Relaxed structures from a DFT study of P on N's site at the threading mixed (a+c) dislocation in GaN (P63mc)

They can include metastable forms and reference structures, such as a clean host or a free molecule. Learned potentials proposed many of the starting structures, and made any amorphous part.

The defect in the dipole's cell (Ga336N335P, charge +1, net moment 1 μB), relaxed in r2SCAN:
672
Lattice="19.2073 -19.3712 2.4399 18.9034 19.3712 -3.2153 0 0 10.3674" pbc="T T T"
N 21.718 9.214 -1.77
N 16.977 11.982 -1.817
N 23.348 11.996 -1.786
N 20.187 11.98 -1.734
N 15.509 14.826 -1.724
N 18.756 14.761 -1.617
N 21.94 14.761 -1.617
Ga 28.039 7.456 -1.528
Ga 13.693 10.136 -1.496
Ga 15.303 7.273 -1.355
Ga 26.454 10.167 -1.38
N 20.64 17.535 -1.407
N 17.46 17.565 -1.405
Ga 26.61 4.728 -1.153
Ga 24.911 7.431 -1.214
Ga 16.911 10.103 -1.238
Ga 23.307 10.161 -1.177
Ga 15.372 12.929 -1.242
Ga 24.948 12.918 -1.182
Ga 18.553 7.341 -1.127
Ga 21.758 7.388 -1.086
Ga 20.127 10.128 -1.13
Ga 18.6 12.891 -1.089
Ga 21.792 12.906 -1.072
Ga 23.499 4.655 -0.956
Ga 17.19 15.694 -0.951
Ga 20.328 4.611 -0.918
Ga 20.386 15.672 -0.909
Ga 28.591 2.1 -0.827
Ga 22.284 1.872 -0.654
Ga 25.437 1.932 -0.731
Ga 19.095 18.45 -0.686
Ga 35.35 0.97 -0.615
Ga 32.215 1.25 -0.621
Ga 19.128 1.822 -0.634
Ga 24.185 -0.876 -0.363
Ga 27.315 -0.781 -0.419
N 32.566 4.78 -0.407
N 7.085 4.644 -0.267
Ga 12.847 0.536 -0.124
Ga 34.169 3.784 -0.13
N 10.359 4.576 -0.094
Ga 9.884 0.841 0.039
N 8.867 7.402 -0.042
Ga 3.577 0.92 0.066
Ga 6.737 0.913 0.051
N 10.534 10.221 0.144
Ga 29.465 -3.582 0.224
N 29.543 4.816 0.232
N 31.346 -4.407 0.255
Ga 16.782 -3.801 0.305
Ga 5.448 3.697 0.275
Ga 8.657 3.663 0.345
N 12.123 7.319 0.252
N 13.729 4.398 0.426
N 27.976 7.481 0.411
Ga 7.212 6.47 0.468
N 13.74 10.148 0.474
Ga 11.93 3.569 0.573
N 15.335 7.266 0.616
N 26.406 10.19 0.564
N 12.201 -4.771 0.717
Ga 31.18 4.106 0.676
Ga 10.429 6.408 0.664
N 24.886 7.426 0.731
N 16.929 10.11 0.727
N 15.403 12.952 0.726
Ga 15.394 -6.589 0.821
Ga 31.299 -6.31 0.826
N 26.581 4.705 0.787
N 18.568 7.324 0.835
N 20.122 10.133 0.826
N 23.281 10.171 0.772
N 24.901 12.951 0.767
N 10.644 -7.435 0.873
N 17.123 4.497 0.93
Ga 29.603 6.621 0.858
N 21.757 7.378 0.867
Ga 12.087 9.192 0.913
N 18.592 12.912 0.87
N 21.762 12.93 0.881
N 33.471 -1.679 1.042
N 20.353 4.58 1.041
N 23.507 4.633 0.994
Ga 13.678 6.277 1.045
Ga 28.019 9.283 1.046
N 17.182 15.726 1.007
N 20.35 15.706 1.045
N 28.637 2.032 1.12
N 7.555 -7.384 1.231
Ga 13.842 -4.062 1.176
N 25.463 1.901 1.224
Ga 15.301 9.144 1.229
Ga 13.756 11.989 1.156
Ga 12.276 -6.583 1.324
N 9.228 -4.664 1.264
Ga 33.138 -3.556 1.322
N 35.364 1.015 1.343
N 32.248 1.325 1.317
N 16.001 1.638 1.348
N 19.154 1.779 1.324
N 22.311 1.84 1.302
Ga 26.498 6.548 1.293
Ga 24.882 9.256 1.334
N 19.053 18.491 1.268
N 30.276 -0.501 1.372
Ga 28.184 3.861 1.37
Ga 16.96 6.386 1.418
Ga 18.527 9.187 1.427
Ga 16.971 11.96 1.401
Ga 23.353 11.994 1.448
Ga 10.694 -9.237 1.485
N 6.169 -4.605 1.501
N 27.29 -0.79 1.521
Ga 23.368 6.488 1.508
Ga 21.725 9.225 1.461
Ga 20.18 11.971 1.493
Ga 15.55 14.781 1.484
N 11.201 -1.984 1.562
N 21.054 -0.962 1.639
N 24.199 -0.91 1.59
Ga 15.588 3.509 1.583
Ga 20.192 6.447 1.55
Ga 18.749 14.739 1.604
Ga 21.927 14.746 1.613
N 8.062 -1.847 1.688
N 14.756 -1.365 1.698
N 17.887 -1.057 1.71
Ga 18.801 3.649 1.739
Ga 25.119 3.757 1.652
Ga 9.168 -6.502 1.774
Ga 10.832 -3.822 1.845
N 4.904 -1.83 1.772
Ga 35.143 -0.864 1.775
N 12.828 0.569 1.805
Ga 21.985 3.704 1.753
N 34.141 3.863 1.802
Ga 17.447 17.536 1.821
Ga 20.617 17.514 1.82
N 22.986 -3.706 1.912
N 26.137 -3.654 1.912
Ga 32.087 -0.585 1.88
Ga 27.119 1.089 1.927
N 19.85 -3.75 2.001
N 3.601 0.943 2.02
N 6.761 0.942 2.005
N 9.898 0.885 1.99
Ga 23.942 0.966 2.009
Ga 30.37 1.534 1.987
N 23.073 -14.725 2.132
Ga 7.774 -3.706 2.137
N 29.273 -3.447 2.111
Ga 17.656 0.83 2.095
Ga 20.786 0.913 2.059
Ga 33.861 2.009 2.119
N 19.903 -14.724 2.195
N 21.614 -6.49 2.175
N 24.806 -6.459 2.158
N 16.759 -3.884 2.241
Ga 28.947 -1.567 2.206
Ga 14.648 0.575 2.247
N 5.474 3.722 2.232
N 21.631 -11.983 2.27
N 24.83 -11.969 2.261
N 23.267 -9.229 2.258
N 26.487 -9.199 2.332
N 28.051 -6.404 2.317
Ga 4.646 -3.689 2.267
Ga 25.824 -1.767 2.309
N 8.688 3.701 2.308
N 16.785 -14.66 2.379
N 18.474 -11.972 2.425
N 20.091 -9.251 2.351
N 18.467 -6.542 2.359
Ga 19.531 -1.884 2.422
Ga 22.678 -1.834 2.35
Ga 12.876 -1.404 2.404
Ga 9.708 -1.002 2.389
N 7.236 6.492 2.428
Ga 19.619 -18.452 2.542
Ga 16.379 -2.038 2.523
Ga 3.358 -0.922 2.506
Ga 6.527 -0.929 2.461
N 11.963 3.598 2.532
N 31.056 3.765 2.486
N 16.935 -9.26 2.607
Ga 24.599 -4.583 2.627
N 10.465 6.43 2.63
Ga 21.48 -15.684 2.733
N 15.334 -11.939 2.736
Ga 21.457 -4.626 2.668
Ga 27.782 -4.499 2.657
Ga 11.563 1.698 2.722
Ga 2.053 1.847 2.747
Ga 8.388 1.818 2.736
Ga 5.218 1.852 2.724
Ga 18.34 -15.678 2.841
Ga 23.225 -7.376 2.832
N 15.336 -6.561 2.759
N 31.387 -6.306 2.821
Ga 18.371 -4.688 2.844
Ga 32.671 4.68 2.844
N 29.543 6.552 2.794
Ga 20.062 -12.921 2.941
Ga 23.223 -12.909 2.859
Ga 21.692 -10.157 2.934
Ga 24.87 -10.129 2.917
Ga 20.079 -7.415 2.939
Ga 26.43 -7.331 2.898
N 12.123 9.192 2.885
N 13.787 -9.24 2.997
N 13.722 -3.777 2.993
Ga 7.102 4.615 2.955
N 13.736 6.29 3.023
N 27.971 9.251 2.986
Ga 18.549 -10.166 3.109
Ga 28.086 -10.111 3.059
Ga 10.361 4.528 3.118
N 13.783 11.996 3.124
Ga 16.938 -12.887 3.168
N 12.204 -11.892 3.179
Ga 16.962 -7.444 3.223
Ga 29.684 -7.264 3.194
N 26.444 6.502 3.236
Ga 8.852 7.378 3.174
N 15.334 9.141 3.199
N 12.214 -6.525 3.263
Ga 15.309 -4.723 3.318
N 33.19 -3.546 3.296
N 28.088 3.767 3.308
N 24.855 9.239 3.28
Ga 15.411 -10.145 3.433
N 10.637 -9.203 3.426
N 16.987 6.366 3.383
N 18.542 9.183 3.387
N 21.72 9.214 3.413
Ga 10.493 10.188 3.35
N 16.993 11.972 3.366
N 20.193 11.977 3.449
N 23.35 11.996 3.397
N 15.578 14.815 3.45
N 15.534 3.516 3.524
Ga 29.691 4.763 3.474
N 20.184 6.423 3.507
N 23.336 6.456 3.458
Ga 12.081 7.285 3.461
Ga 13.83 -12.8 3.573
N 25.055 3.706 3.598
N 18.776 14.758 3.563
N 21.947 14.761 3.566
Ga 13.838 -7.445 3.658
N 9.107 -6.46 3.717
Ga 31.651 -4.593 3.682
N 35.112 -0.824 3.729
N 18.763 3.617 3.697
N 21.938 3.66 3.707
Ga 13.757 4.406 3.658
Ga 28.04 7.46 3.655
Ga 13.712 10.107 3.693
N 10.735 -3.737 3.78
N 32.071 -0.576 3.819
Ga 15.308 7.263 3.83
Ga 26.454 10.169 3.804
N 20.644 17.535 3.776
N 17.467 17.564 3.78
Ga 12.266 -10.103 3.853
N 27.052 1.044 3.888
N 30.3 1.409 3.923
Ga 16.918 10.096 3.947
Ga 15.396 12.92 3.942
Ga 12.349 -4.726 3.964
N 17.609 0.787 4.044
N 20.736 0.862 4.012
N 23.884 0.913 3.966
Ga 26.609 4.736 4.028
Ga 24.91 7.434 3.97
Ga 23.307 10.161 4.007
Ga 24.95 12.919 4.002
Ga 10.711 -7.413 4.118
N 7.707 -3.656 4.082
N 33.858 2.09 4.067
Ga 17.082 4.544 4.145
Ga 18.555 7.339 4.057
Ga 21.758 7.389 4.098
Ga 20.13 10.127 4.053
Ga 18.609 12.889 4.094
Ga 21.795 12.906 4.112
N 4.593 -3.649 4.217
N 28.875 -1.547 4.158
N 14.61 0.547 4.18
Ga 23.496 4.661 4.228
Ga 17.221 15.689 4.238
N 22.63 -1.888 4.305
N 25.782 -1.821 4.272
Ga 33.468 -1.715 4.275
N 12.821 -1.328 4.34
N 9.648 -0.949 4.348
Ga 28.584 2.129 4.35
Ga 20.328 4.611 4.266
Ga 20.397 15.671 4.275
N 19.482 -1.941 4.376
N 6.469 -0.881 4.416
N 19.638 -18.425 4.497
Ga 7.582 -7.382 4.472
Ga 9.259 -4.69 4.508
N 16.377 -2.117 4.473
N 3.306 -0.88 4.46
Ga 22.278 1.875 4.53
Ga 25.421 1.955 4.451
Ga 19.1 18.451 4.498
N 21.409 -4.669 4.62
N 24.575 -4.622 4.589
N 27.767 -4.54 4.638
Ga 30.296 -0.422 4.644
Ga 35.351 0.973 4.567
Ga 32.222 1.276 4.56
Ga 15.978 1.711 4.572
Ga 19.126 1.823 4.55
N 21.497 -15.662 4.686
Ga 6.165 -4.62 4.737
N 11.5 1.785 4.68
N 2.004 1.887 4.699
N 5.174 1.893 4.678
N 8.348 1.868 4.692
N 18.344 -15.648 4.79
N 23.234 -12.891 4.813
N 23.21 -7.391 4.787
N 18.295 -4.747 4.788
Ga 11.148 -2.073 4.796
Ga 24.166 -0.868 4.82
Ga 27.243 -0.693 4.769
N 32.572 4.785 4.779
N 20.055 -12.905 4.89
N 21.68 -10.154 4.885
N 24.881 -10.12 4.874
N 20.036 -7.435 4.886
N 26.452 -7.334 4.863
Ga 29.111 -3.26 4.94
Ga 8.031 -1.882 4.915
Ga 14.727 -1.286 4.936
Ga 17.865 -0.996 4.934
Ga 21.027 -0.921 4.868
N 7.084 4.642 4.917
N 28.115 -10.106 5.026
Ga 4.877 -1.852 5.001
N 16.909 -12.865 5.109
N 18.514 -10.166 5.054
Ga 22.957 -3.671 5.145
Ga 12.847 0.535 5.06
Ga 34.173 3.786 5.056
N 10.359 4.573 5.089
N 8.866 7.395 5.141
N 16.895 -7.476 5.165
N 29.742 -7.265 5.174
Ga 19.834 -3.711 5.236
Ga 26.097 -3.606 5.153
Ga 9.883 0.84 5.223
Ga 3.576 0.92 5.249
Ga 6.737 0.913 5.234
Ga 18.102 -17.51 5.254
N 15.192 -4.815 5.255
N 10.533 10.2 5.323
Ga 19.954 -14.758 5.429
Ga 23.108 -14.752 5.361
N 15.355 -10.164 5.374
Ga 21.61 -6.465 5.406
Ga 24.785 -6.434 5.38
N 29.544 4.82 5.414
N 12.124 7.312 5.435
N 13.761 -12.847 5.513
Ga 21.659 -11.994 5.504
Ga 24.838 -11.979 5.486
Ga 23.27 -9.22 5.488
Ga 28.024 -6.369 5.544
Ga 16.779 -3.8 5.489
Ga 5.447 3.695 5.458
Ga 8.657 3.662 5.529
Ga 16.858 -14.71 5.619
Ga 20.115 -9.243 5.588
Ga 26.471 -9.193 5.55
N 13.763 -7.48 5.598
Ga 18.487 -6.514 5.6
N 31.648 -4.524 5.6
N 13.73 4.394 5.61
N 27.976 7.482 5.595
Ga 18.525 -11.99 5.665
Ga 7.21 6.466 5.651
N 13.749 10.131 5.664
N 26.407 10.19 5.747
N 12.204 -10.134 5.791
Ga 16.981 -9.271 5.849
Ga 11.93 3.567 5.757
Ga 10.429 6.405 5.848
N 15.339 7.26 5.802
N 12.2 -4.771 5.901
Ga 31.181 4.112 5.851
N 24.886 7.427 5.915
N 16.933 10.104 5.912
N 15.41 12.94 5.91
Ga 15.399 -11.976 5.978
Ga 15.394 -6.588 6.005
N 26.578 4.708 5.97
Ga 29.603 6.624 6.041
N 18.57 7.321 6.019
N 20.124 10.131 6.009
N 23.282 10.171 5.956
N 24.902 12.951 5.95
N 10.645 -7.434 6.056
Ga 31.363 -6.411 6.066
N 17.125 4.494 6.115
N 21.758 7.376 6.051
Ga 12.091 9.183 6.095
N 18.596 12.909 6.053
N 21.764 12.93 6.065
Ga 13.844 -9.269 6.241
N 33.48 -1.675 6.231
N 20.354 4.578 6.225
N 23.508 4.631 6.178
Ga 13.679 6.274 6.229
Ga 28.019 9.284 6.23
N 17.197 15.719 6.198
N 20.356 15.705 6.23
N 28.637 2.045 6.298
Ga 12.274 -11.928 6.421
N 7.556 -7.383 6.414
N 9.229 -4.664 6.447
Ga 13.841 -4.061 6.36
N 25.466 1.898 6.409
Ga 15.304 9.138 6.415
Ga 13.758 11.978 6.351
Ga 12.277 -6.582 6.507
Ga 33.243 -3.567 6.537
N 35.375 1.017 6.525
N 32.273 1.347 6.497
N 16.002 1.637 6.532
N 19.156 1.778 6.509
N 22.315 1.836 6.487
Ga 26.497 6.549 6.477
Ga 24.883 9.256 6.519
N 19.057 18.492 6.451
N 30.288 -0.396 6.555
Ga 28.18 3.868 6.554
Ga 16.962 6.383 6.603
Ga 18.529 9.185 6.611
Ga 21.727 9.224 6.645
Ga 16.974 11.956 6.584
Ga 23.354 11.993 6.632
Ga 10.694 -9.236 6.669
N 6.171 -4.605 6.684
N 11.201 -1.984 6.746
N 27.308 -0.793 6.714
Ga 20.193 6.445 6.735
Ga 23.369 6.487 6.693
Ga 20.182 11.969 6.677
Ga 15.562 14.77 6.677
N 21.061 -0.964 6.824
N 24.215 -0.918 6.775
Ga 15.588 3.508 6.766
Ga 25.12 3.756 6.84
Ga 18.757 14.736 6.79
Ga 21.93 14.746 6.798
N 8.063 -1.847 6.872
N 14.757 -1.366 6.882
N 17.89 -1.058 6.895
Ga 18.802 3.648 6.923
Ga 21.986 3.701 6.938
Ga 9.169 -6.501 6.957
Ga 10.832 -3.822 7.029
N 4.905 -1.83 6.956
Ga 35.153 -0.86 6.96
N 12.828 0.569 6.989
N 34.146 3.866 6.99
Ga 17.454 17.533 7.004
Ga 20.62 17.514 7.004
N 23.007 -3.708 7.1
N 26.206 -3.671 7.117
P 29.865 -3.637 7.129
Ga 32.097 -0.565 7.058
Ga 27.128 1.105 7.125
N 18.055 -17.461 7.207
N 19.858 -3.75 7.186
N 3.602 0.944 7.204
N 6.762 0.942 7.188
N 9.899 0.885 7.174
Ga 20.789 0.912 7.244
Ga 23.948 0.962 7.196
Ga 30.397 1.593 7.19
N 23.072 -14.727 7.315
N 24.807 -6.464 7.338
Ga 7.776 -3.706 7.321
Ga 17.657 0.829 7.279
Ga 33.877 2.012 7.309
N 19.903 -14.724 7.378
N 24.827 -11.975 7.444
N 23.267 -9.23 7.442
N 21.615 -6.49 7.357
N 16.762 -3.884 7.425
Ga 28.995 -1.444 7.426
Ga 14.649 0.575 7.431
N 5.474 3.722 7.416
N 21.63 -11.983 7.454
N 20.091 -9.25 7.534
N 26.482 -9.217 7.511
N 18.468 -6.541 7.542
N 28.038 -6.451 7.51
Ga 4.649 -3.689 7.451
Ga 22.689 -1.835 7.538
Ga 25.845 -1.776 7.508
N 8.689 3.701 7.492
N 16.786 -14.659 7.562
N 18.475 -11.971 7.609
Ga 19.536 -1.885 7.606
Ga 12.877 -1.404 7.588
Ga 9.709 -1.002 7.573
Ga 6.529 -0.928 7.645
N 7.235 6.491 7.612
Ga 19.619 -18.452 7.725
Ga 16.381 -2.038 7.707
Ga 3.36 -0.922 7.69
N 11.963 3.598 7.715
N 31.047 3.746 7.664
N 16.935 -9.259 7.791
Ga 24.627 -4.588 7.818
N 10.465 6.43 7.814
Ga 21.479 -15.685 7.916
N 15.336 -11.937 7.92
N 15.337 -6.561 7.943
Ga 21.468 -4.625 7.853
Ga 27.837 -4.566 7.944
Ga 11.564 1.698 7.906
Ga 2.055 1.847 7.931
Ga 8.388 1.818 7.92
Ga 5.219 1.852 7.908
Ga 18.341 -15.677 8.024
Ga 23.221 -12.912 8.042
Ga 23.224 -7.376 8.016
N 31.416 -6.388 8.026
Ga 18.375 -4.687 8.027
Ga 32.667 4.67 8.027
N 29.543 6.544 7.979
Ga 20.062 -12.921 8.124
Ga 21.691 -10.158 8.118
Ga 24.865 -10.137 8.1
Ga 20.08 -7.414 8.122
Ga 26.416 -7.358 8.081
Ga 7.102 4.614 8.139
N 12.12 9.193 8.069
Ga 28.084 -10.121 8.243
N 13.787 -9.239 8.18
N 13.723 -3.776 8.178
N 13.735 6.292 8.207
N 27.971 9.248 8.17
Ga 18.549 -10.166 8.293
Ga 10.361 4.528 8.302
N 13.737 12.048 8.321
Ga 16.939 -12.886 8.352
N 12.205 -11.89 8.362
Ga 16.963 -7.443 8.406
Ga 29.693 -7.297 8.386
N 12.215 -6.525 8.447
N 26.445 6.496 8.42
Ga 8.851 7.377 8.358
N 15.32 9.158 8.385
Ga 15.311 -4.723 8.501
N 33.258 -3.558 8.49
N 28.086 3.75 8.497
N 24.855 9.237 8.464
Ga 10.492 10.186 8.538
Ga 15.412 -10.144 8.618
N 10.638 -9.203 8.61
N 16.983 6.372 8.567
N 23.336 6.453 8.642
Ga 12.081 7.288 8.645
N 18.536 9.187 8.571
Ga 31.629 -4.552 8.733
N 15.534 3.517 8.708
Ga 29.685 4.754 8.662
N 20.182 6.423 8.691
Ga 13.832 -12.796 8.758
Ga 13.838 -7.444 8.842
N 25.06 3.693 8.784
Ga 13.758 4.408 8.842
N 9.108 -6.46 8.9
N 35.122 -0.824 8.912
N 18.763 3.618 8.881
N 21.939 3.657 8.89
Ga 12.267 -10.102 9.037
N 10.736 -3.737 8.964
N 32.088 -0.592 8.992
Ga 12.35 -4.726 9.147
N 27.073 1.001 9.079
N 30.3 1.369 9.122
N 17.611 0.787 9.228
N 20.739 0.861 9.197
N 23.891 0.904 9.15
Ga 10.711 -7.413 9.302
N 7.708 -3.655 9.266
N 33.851 2.083 9.258
Ga 17.08 4.546 9.328
N 4.595 -3.648 9.401
N 28.943 -1.735 9.372
Ga 33.484 -1.736 9.443
N 14.611 0.547 9.363
N 22.641 -1.89 9.49
N 25.799 -1.839 9.455
N 12.822 -1.328 9.523
N 9.649 -0.948 9.532
N 19.487 -1.941 9.56
N 3.308 -0.88 9.643
N 6.47 -0.88 9.6
N 19.642 -18.424 9.681
Ga 7.582 -7.382 9.656
Ga 9.259 -4.689 9.692
N 16.379 -2.118 9.657
N 21.421 -4.668 9.803
N 24.612 -4.623 9.772
Ga 30.309 -0.509 9.821
Ga 15.979 1.711 9.755
N 21.497 -15.661 9.87
Ga 6.166 -4.62 9.921
N 27.892 -4.557 9.907
N 11.5 1.785 9.864
N 2.005 1.888 9.883
N 5.174 1.894 9.862
N 8.348 1.869 9.876
N 18.345 -15.646 9.973
N 23.233 -12.892 9.997
N 23.21 -7.39 9.971
N 26.437 -7.351 10.045
N 18.299 -4.746 9.971
Ga 11.148 -2.073 9.98
N 20.055 -12.905 10.074
N 21.68 -10.154 10.069
N 24.878 -10.125 10.058
N 20.037 -7.434 10.069
Ga 8.032 -1.881 10.099
Ga 14.728 -1.286 10.12
Ga 17.868 -0.996 10.117
Ga 21.034 -0.923 10.051
N 18.514 -10.165 10.237
N 28.113 -10.11 10.21
Ga 4.879 -1.852 10.185
N 16.909 -12.864 10.293
N 16.894 -7.476 10.349
Ga 22.979 -3.674 10.325
Ga 26.167 -3.618 10.33
Ga 18.109 -17.508 10.438
N 29.726 -7.288 10.357
N 15.194 -4.816 10.438
Ga 19.841 -3.711 10.419
Ga 23.108 -14.753 10.545
Ga 19.956 -14.758 10.613
N 15.354 -10.167 10.558
Ga 21.611 -6.464 10.59
Ga 24.786 -6.434 10.566
N 13.756 -12.856 10.697
Ga 21.659 -11.994 10.687
Ga 24.836 -11.982 10.671
Ga 23.269 -9.219 10.671
Ga 26.467 -9.201 10.737
Ga 28.012 -6.404 10.72
Ga 16.861 -14.707 10.804
Ga 18.525 -11.989 10.849
Ga 20.114 -9.242 10.771
N 13.763 -7.481 10.782
Ga 18.487 -6.514 10.783
N 12.203 -10.137 10.975
Ga 16.98 -9.272 11.032
Ga 15.396 -11.979 11.162
Ga 13.843 -9.27 11.424
Ga 12.272 -11.932 11.606
N 18.054 -17.461 12.391
